Crystal record: K4OCl2 (I4/mmm)

K4OCl2 was built from Na4OCl2 (I4/mmm; itself a constructed crystal) by replacing Na by K.

Structure relaxed by PBEsol in the program VASP. Also run on that structure: the hybrid HSE06 (Quantum ESPRESSO) and r2SCAN (Quantum ESPRESSO). Relaxed separately: the machine-learned potential SevenNet-l3i5.

Computing times, on virtual CPUs of a shared AMD EPYC server
Method | k-points | One run
PBEsol (VASP) | 5×5×5 | not given
r2SCAN (Quantum ESPRESSO) | 5×5×5 | 5.4 min on 6 CPUs
HSE06 (Quantum ESPRESSO) | 3×3×3 | 6.7 min on 16 CPUs
DD-RSH-CAM (VASP) | 3×3×3 | not given
SevenNet-l3i5 | n/a | under 1 s on 1 CPU
One run is the wall time to compute the 7-atom cell from scratch, at fixed geometry with those k-points, plus any analysis of its bands, orbitals and charges, which differs between methods. One run of DD-RSH-CAM (VASP) leaves out the run for its permittivity.

A machine-learned potential finds that this structure, once disturbed, distorts and gains at least 9 meV per atom.

data_K4OCl2
_symmetry_space_group_name_H-M 'I4/mmm'
_symmetry_Int_Tables_number 139
_cell_length_a 5.069
_cell_length_b 5.069
_cell_length_c 15.745
_cell_angle_alpha 90
_cell_angle_beta 90
_cell_angle_gamma 90
loop_
_atom_site_label
_atom_site_fract_x
_atom_site_fract_y
_atom_site_fract_z
O1 0 0 0
K1 0 0.5 0
K2 0 0 0.1599
Cl1 0 0 0.3577

At 0 K, PBEsol finds a vibration that is very soft or unstable, though N12 in the program VASP finds no imaginary vibration at the zone centre.

Property | Method and value
Band gap (eV) | PBEsol gives 1.00, HSE06 gives 2.18, r2SCAN gives 1.32
Formation energy (eV/atom) | PBEsol gives −1.577, SevenNet-l3i5 gives −1.597
Volume per atom (Å³) | PBEsol gives 28.90, SevenNet-l3i5 gives 30.45
Bulk modulus (GPa) | PBEsol gives 19, SevenNet-l3i5 gives 17
Harmonic-mean electron mass (m_e) | PBEsol gives 0.449
Shear modulus (GPa) | PBEsol gives 10, SevenNet-l3i5 gives 9

In PBEsol the gap is direct; the valence edge is mainly O p. The hybrid DD-RSH-CAM in the program VASP disagrees on the band gap, giving 4.43 eV. Local-orbital LDA in the program SIESTA disagrees on the volume per atom, giving 26.63 Å³.